Relaxed surfaces of Ti5Ta (P-62m)

Miller indices refer to the conventional cell with roughly a = 5.1 Å, c = 4.7 Å. A slab's termination, or an adsorbate's site, needn't be the most stable one. Unless it was free, the lattice is the bulk crystal's, which may come from another functional.

A (11-21) slab with H added as an adsorbate (1 H, 4 Ta and 20 Ti atoms), relaxed in r2SCAN with the first 12 atoms held:
25
Lattice="6.9196 0 0 1.3356 6.7895 0 0 0 21.9775" pbc="T T F"
Ti 4.197 1.559 6.301
Ti 2.34 3.817 6.301
Ti 7.444 6.122 6.349
Ti 6.483 3.421 6.69
Ti 4.608 5.701 6.69
Ta 1.414 1.163 6.771
Ti 6.041 1.161 8.433
Ti 4.179 3.437 8.449
Ti 2.305 5.703 8.433
Ti 3.197 0.732 8.811
Ti 1.336 2.995 8.811
Ta 6.394 5.259 8.811
Ti 1.059 0.872 10.741
Ti 6.08 3.092 10.748
Ti 4.209 5.377 10.745
Ti 1.383 4.884 11.038
Ti 5.12 0.381 11.079
Ta 3.299 2.702 11.152
Ti 2.851 0.42 12.831
Ti 6.032 4.955 12.791
Ti 0.959 2.721 12.85
Ta 8.235 6.765 13.073
Ti 5.092 2.222 13.249
Ti 3.144 4.576 13.223
H 6.739 1.616 14.163

A (11-21) slab with H added as an adsorbate (1 H, 4 Ta and 20 Ti atoms), relaxed in r2SCAN with the first 12 atoms held:
25
Lattice="6.9196 0 0 1.3356 6.7895 0 0 0 21.9775" pbc="T T F"
Ti 4.197 1.559 6.301
Ti 2.34 3.817 6.301
Ti 7.444 6.122 6.349
Ti 6.483 3.421 6.69
Ti 4.608 5.701 6.69
Ta 1.414 1.163 6.771
Ti 6.041 1.161 8.433
Ti 4.179 3.437 8.449
Ti 2.305 5.703 8.433
Ti 3.197 0.732 8.811
Ti 1.336 2.995 8.811
Ta 6.394 5.259 8.811
Ti 6.105 3.082 10.745
Ti 4.231 5.389 10.734
Ti 1.11 0.867 10.76
Ti 4.965 0.546 11.065
Ti 1.232 5.037 11.063
Ta 3.169 2.853 11.198
Ti 6.007 4.96 12.841
Ti 2.858 0.485 12.874
Ti 0.892 2.779 12.932
Ta 6.746 0.157 13.003
Ti 3.028 4.8 13.169
Ti 5.049 2.388 13.279
H 6.414 3.524 14.109

A (11-21) slab with S added as an adsorbate (1 S, 4 Ta and 20 Ti atoms), relaxed in r2SCAN with the first 12 atoms held:
25
Lattice="6.9196 0 0 1.3356 6.7895 0 0 0 21.9775" pbc="T T F"
Ti 5.038 2.198 6.302
Ti 3.129 4.519 6.302
Ta 8.185 6.732 6.438
Ti 2.765 0.378 6.685
Ti 0.904 2.64 6.685
Ti 5.968 4.908 6.707
Ti 5.058 0.366 8.433
Ta 3.197 2.629 8.433
Ti 1.336 4.892 8.433
Ti 0.982 0.808 8.795
Ti 6.028 3.074 8.811
Ti 4.179 5.321 8.811
Ti 3.175 0.724 10.66
Ti 1.323 2.976 10.661
Ta 6.323 5.201 10.779
Ti 5.99 1.142 11.069
Ti 2.273 5.66 11.069
Ti 4.114 3.387 11.19
Ta 1.369 1.128 12.689
Ti 6.492 3.329 12.888
Ti 4.518 5.731 12.887
Ti 4.198 1.419 13.231
Ti 2.199 3.851 13.231
Ti 7.391 6.084 13.155
S 4.425 3.644 14.12

A (11-21) slab with S added as an adsorbate (1 S, 4 Ta and 20 Ti atoms), relaxed in r2SCAN with the first 12 atoms held:
25
Lattice="6.9196 0 0 1.3356 6.7895 0 0 0 21.9775" pbc="T T F"
Ti 4.197 1.559 6.301
Ti 2.34 3.817 6.301
Ti 7.444 6.122 6.349
Ti 6.483 3.421 6.69
Ti 4.608 5.701 6.69
Ta 1.414 1.163 6.771
Ti 6.041 1.161 8.433
Ti 4.179 3.437 8.449
Ti 2.305 5.703 8.433
Ti 3.197 0.732 8.811
Ti 1.336 2.995 8.811
Ta 6.394 5.259 8.811
Ti 1.066 0.842 10.719
Ti 6.064 3.067 10.768
Ti 4.223 5.391 10.757
Ti 5.121 0.446 10.99
Ta 3.234 2.73 11.147
Ti 1.303 4.914 11.087
Ti 0.961 2.69 12.838
Ti 2.805 0.469 12.967
Ti 5.957 4.89 12.952
Ta 6.823 0.048 13.111
Ti 3.11 4.645 13.168
Ti 4.993 2.275 13.335
S 4.727 0.091 14.495

A (11-21) slab with S added as an adsorbate (1 S, 4 Ta and 20 Ti atoms), relaxed in r2SCAN with the first 12 atoms held:
25
Lattice="6.9196 0 0 1.3356 6.7895 0 0 0 21.9775" pbc="T T F"
Ti 4.197 1.559 6.301
Ti 2.34 3.817 6.301
Ti 7.444 6.122 6.349
Ti 6.483 3.421 6.69
Ti 4.608 5.701 6.69
Ta 1.414 1.163 6.771
Ti 6.041 1.161 8.433
Ti 4.179 3.437 8.449
Ti 2.305 5.703 8.433
Ti 3.197 0.732 8.811
Ti 1.336 2.995 8.811
Ta 6.394 5.259 8.811
Ti 1.047 0.861 10.713
Ti 6.102 3.118 10.81
Ti 4.237 5.385 10.81
Ta 3.254 2.676 10.986
Ti 5.1 0.407 11.092
Ti 1.384 4.925 11.092
Ti 6.099 5.016 12.867
Ta 0.017 0.014 13.042
Ti 2.816 0.441 12.997
Ti 0.976 2.678 12.997
Ti 5.044 2.252 13.29
Ti 3.183 4.515 13.29
S 2.918 2.4 14.546

A (10-10) slab (2 Ta and 10 Ti atoms), relaxed in RPBE:
12
Lattice="4.7574 0 0 0 5.1297 0 0 0 22.304" pbc="T T F"
Ti 2.379 3.128 7.455
Ti 0 0.101 7.648
Ta 0 2.632 8.9
Ti 2.379 0.881 8.994
Ti 2.379 3.423 10.305
Ti 0 0.095 10.473
Ti 0 2.66 11.831
Ti 2.379 0.858 11.999
Ti 2.379 3.446 13.31
Ta 0 0.067 13.404
Ti 0 2.665 14.656
Ti 2.379 0.563 14.849

A (10-10) slab with N added as an adsorbate (1 N, 4 Ta and 20 Ti atoms), relaxed in RPBE with the first 12 atoms held:
25
Lattice="4.7574 5.1297 0 -4.7574 5.1297 0 0 0 22.304" pbc="T T F"
Ti -2.379 3.128 6.205
Ti 2.379 3.128 6.205
Ti 0 0.101 6.398
Ti 0 5.23 6.398
Ta 0 2.632 7.65
Ti -2.379 6.011 7.744
Ti 2.379 6.011 7.744
Ta 0 7.761 7.65
Ti -2.379 3.423 9.055
Ti 2.379 3.423 9.055
Ti 0 0.095 9.223
Ti 0 5.225 9.223
Ti 0.052 2.732 10.636
Ti 2.379 5.923 10.639
Ti -0.052 7.861 10.636
Ti -2.379 6.054 10.808
Ti -2.379 3.387 11.815
Ti 2.379 3.496 12.147
Ta -0.01 0.249 12.242
Ta 0.01 5.378 12.242
Ti -0.282 2.901 13.553
Ti 2.379 6.017 13.607
Ti 0.282 8.031 13.553
Ti -2.379 5.071 13.778
N -2.379 2.954 13.917

A (10-10) slab with N added as an adsorbate (1 N, 4 Ta and 20 Ti atoms), relaxed in RPBE with the first 12 atoms held:
25
Lattice="4.7574 5.1297 0 -4.7574 5.1297 0 0 0 22.304" pbc="T T F"
Ti -2.379 3.128 6.205
Ti 2.379 3.128 6.205
Ti 0 0.101 6.398
Ti 0 5.23 6.398
Ta 0 2.632 7.65
Ti -2.379 6.011 7.744
Ti 2.379 6.011 7.744
Ta 0 7.761 7.65
Ti -2.379 3.423 9.055
Ti 2.379 3.423 9.055
Ti 0 0.095 9.223
Ti 0 5.225 9.223
Ti -0.005 2.688 10.642
Ti 2.378 6.036 10.647
Ti 0.005 7.817 10.642
Ti -2.379 5.964 10.732
Ti 2.378 3.53 12.03
Ti -2.379 3.39 12.101
Ta 0.007 0.141 12.163
Ta -0.008 5.272 12.164
Ti 0.311 2.748 13.541
Ti 2.378 5.839 13.529
Ti -0.312 7.877 13.541
Ti -2.379 5.747 13.642
N -2.379 7.685 13.874

A (10-10) slab (4 Ta and 20 Ti atoms), relaxed in RPBE with the first 12 atoms held:
24
Lattice="4.7574 5.1297 0 -4.7574 5.1297 0 0 0 22.304" pbc="T T F"
Ti -2.379 3.128 6.205
Ti 2.379 3.128 6.205
Ti 0 0.101 6.398
Ti 0 5.23 6.398
Ta 0 2.632 7.65
Ti -2.379 6.011 7.744
Ti 2.379 6.011 7.744
Ta 0 7.761 7.65
Ti -2.379 3.423 9.055
Ti 2.379 3.423 9.055
Ti 0 0.095 9.223
Ti 0 5.225 9.223
Ti 0.001 2.661 10.582
Ti -0.001 7.791 10.582
Ti -2.379 5.987 10.749
Ti 2.379 5.99 10.74
Ti 2.379 3.456 12.049
Ti -2.379 3.449 12.06
Ta 0.001 0.08 12.158
Ta -0.001 5.21 12.158
Ti 0.007 2.667 13.405
Ti -0.007 7.796 13.405
Ti -2.379 5.684 13.607
Ti 2.379 5.693 13.603

A (11-21) slab (4 Ta and 20 Ti atoms), relaxed in RPBE with the first 12 atoms held:
24
Lattice="6.9961 0 0 1.3544 6.8638 0 0 0 22.0563" pbc="T T F"
Ti 5.116 0.371 9.708
Ta 3.235 2.659 9.708
Ti 1.354 4.947 9.708
Ti 0.997 0.819 10.07
Ti 6.094 3.111 10.091
Ti 4.232 5.377 10.091
Ti 3.235 0.742 11.965
Ti 1.354 3.03 11.965
Ta 6.47 5.318 11.965
Ti 6.112 1.172 12.349
Ti 4.232 3.478 12.327
Ti 2.333 5.77 12.349
Ti 5.081 2.212 7.565
Ti 3.154 4.557 7.565
Ta 8.275 6.802 7.689
Ti 2.79 0.383 7.949
Ti 0.916 2.663 7.949
Ti 6.035 4.96 7.967
Ta 1.441 1.185 14.025
Ti 6.561 3.46 14.097
Ti 4.665 5.767 14.097
Ti 4.258 1.591 14.491
Ti 2.386 3.87 14.491
Ti 7.542 6.199 14.451

A (11-21) slab (4 Ta and 20 Ti atoms), relaxed in RPBE with the first 12 atoms held:
24
Lattice="6.9961 0 0 1.3544 6.8638 0 0 0 22.0563" pbc="T T F"
Ti 5.081 2.212 6.315
Ti 3.154 4.557 6.315
Ta 8.275 6.802 6.439
Ti 2.79 0.383 6.699
Ti 0.916 2.663 6.699
Ti 6.035 4.96 6.717
Ti 5.116 0.371 8.458
Ta 3.235 2.659 8.458
Ti 1.354 4.947 8.458
Ti 0.997 0.819 8.82
Ti 6.094 3.111 8.841
Ti 4.232 5.377 8.841
Ti 3.203 0.697 10.764
Ti 1.304 3.008 10.764
Ta 6.394 5.256 10.841
Ti 6.052 1.149 11.149
Ti 2.299 5.715 11.149
Ti 4.157 3.417 11.185
Ta 1.405 1.155 12.81
Ti 6.507 3.401 12.923
Ti 4.597 5.725 12.923
Ti 4.218 1.539 13.29
Ti 2.327 3.84 13.29
Ti 7.507 6.17 13.252

A (11-21) slab with N added as an adsorbate (1 N, 4 Ta and 20 Ti atoms), relaxed in RPBE with the first 12 atoms held:
25
Lattice="6.9961 0 0 1.3544 6.8638 0 0 0 22.0563" pbc="T T F"
Ti 5.081 2.212 6.315
Ti 3.154 4.557 6.315
Ta 8.275 6.802 6.439
Ti 2.79 0.383 6.699
Ti 0.916 2.663 6.699
Ti 6.035 4.96 6.717
Ti 5.116 0.371 8.458
Ta 3.235 2.659 8.458
Ti 1.354 4.947 8.458
Ti 0.997 0.819 8.82
Ti 6.094 3.111 8.841
Ti 4.232 5.377 8.841
Ti 3.214 0.718 10.769
Ti 1.327 3.014 10.769
Ta 6.427 5.283 10.795
Ti 6.059 1.165 11.141
Ti 2.315 5.721 11.141
Ti 4.183 3.44 11.184
Ta 1.395 1.147 12.802
Ti 6.414 3.43 12.97
Ti 4.607 5.629 12.97
Ti 7.489 6.157 13.231
Ti 4.232 1.576 13.321
Ti 2.364 3.849 13.321
N 4.393 3.612 13.421

A (11-21) slab with N added as an adsorbate (1 N, 4 Ta and 20 Ti atoms), relaxed in RPBE with the first 12 atoms held:
25
Lattice="6.9961 0 0 1.3544 6.8638 0 0 0 22.0563" pbc="T T F"
Ti 5.081 2.212 6.315
Ti 3.154 4.557 6.315
Ta 8.275 6.802 6.439
Ti 2.79 0.383 6.699
Ti 0.916 2.663 6.699
Ti 6.035 4.96 6.717
Ti 5.116 0.371 8.458
Ta 3.235 2.659 8.458
Ti 1.354 4.947 8.458
Ti 0.997 0.819 8.82
Ti 6.094 3.111 8.841
Ti 4.232 5.377 8.841
Ti 3.238 0.705 10.756
Ti 1.312 3.018 10.758
Ta 6.411 5.277 10.842
Ti 2.327 5.711 11.13
Ti 6.058 1.139 11.168
Ti 4.176 3.398 11.17
Ta 1.345 1.154 12.847
Ti 4.586 5.707 12.907
Ti 6.467 3.323 12.983
Ti 4.278 1.508 13.324
Ti 2.334 3.797 13.258
Ti 7.537 6.121 13.3
N 6.31 1.301 13.416

A (11-21) slab with N added as an adsorbate (1 N, 4 Ta and 20 Ti atoms), relaxed in RPBE with the first 12 atoms held:
25
Lattice="6.9961 0 0 1.3544 6.8638 0 0 0 22.0563" pbc="T T F"
Ti 4.258 1.591 6.316
Ti 2.386 3.87 6.316
Ti 7.542 6.199 6.356
Ti 6.561 3.46 6.709
Ti 4.665 5.767 6.709
Ta 1.441 1.185 6.782
Ti 6.112 1.172 8.458
Ti 4.232 3.478 8.479
Ti 2.333 5.77 8.458
Ti 3.235 0.742 8.841
Ti 1.354 3.03 8.841
Ta 6.47 5.318 8.841
Ti 1.037 0.86 10.786
Ti 6.147 3.112 10.781
Ti 4.229 5.42 10.801
Ti 5.161 0.352 11.145
Ti 1.406 4.93 11.128
Ta 3.339 2.676 11.184
Ti 1.005 2.68 12.916
Ti 6.082 5.043 12.928
Ti 2.977 0.404 12.986
Ta 1.409 6.771 13.197
Ti 5.164 2.201 13.314
Ti 3.25 4.569 13.308
N 4.982 0.168 13.427

A (10-10) slab with O added as an adsorbate (1 O, 4 Ta and 20 Ti atoms), relaxed in r2SCAN with the first 12 atoms held:
25
Lattice="4.7034 5.0754 0 -4.7034 5.0754 0 0 0 22.2257" pbc="T T F"
Ti -2.352 3.062 6.18
Ti 2.352 3.062 6.18
Ti 0 0.095 6.41
Ti 0 5.171 6.41
Ta 0 2.606 7.628
Ta 0 7.682 7.628
Ti -2.352 5.958 7.744
Ti 2.352 5.958 7.744
Ti -2.352 3.406 9.006
Ti 2.352 3.406 9.006
Ti 0 0.098 9.213
Ti 0 5.173 9.213
Ti 0.009 2.661 10.593
Ti 2.352 5.974 10.586
Ti -0.01 7.737 10.593
Ti -2.352 5.939 10.698
Ti -2.352 3.402 11.991
Ti 2.352 3.546 12.003
Ta 0.015 0.139 12.126
Ta -0.014 5.213 12.126
Ti 0.258 2.71 13.429
Ti 2.351 5.917 13.41
Ti -0.257 7.787 13.429
Ti -2.352 5.642 13.55
O -2.352 7.549 13.816

A (10-10) slab with O added as an adsorbate (1 O, 4 Ta and 20 Ti atoms), relaxed in r2SCAN with the first 12 atoms held:
25
Lattice="4.7034 5.0754 0 -4.7034 5.0754 0 0 0 22.2257" pbc="T T F"
Ti -2.352 3.062 6.18
Ti 2.352 3.062 6.18
Ti 0 0.095 6.41
Ti 0 5.171 6.41
Ta 0 2.606 7.628
Ta 0 7.682 7.628
Ti -2.352 5.958 7.744
Ti 2.352 5.958 7.744
Ti -2.352 3.406 9.006
Ti 2.352 3.406 9.006
Ti 0 0.098 9.213
Ti 0 5.173 9.213
Ti 0.001 2.661 10.596
Ti 2.337 5.946 10.622
Ti -0.002 7.725 10.575
Ti -2.366 5.984 10.672
Ti -2.347 3.466 11.938
Ta -0.027 0.057 12.082
Ti 2.352 3.428 12.142
Ta -0.039 5.188 12.097
Ti 0.063 2.714 13.435
Ti 2.297 5.929 13.39
Ti 0.15 7.815 13.416
Ti -2.45 5.689 13.51
O 1.966 2.45 13.893
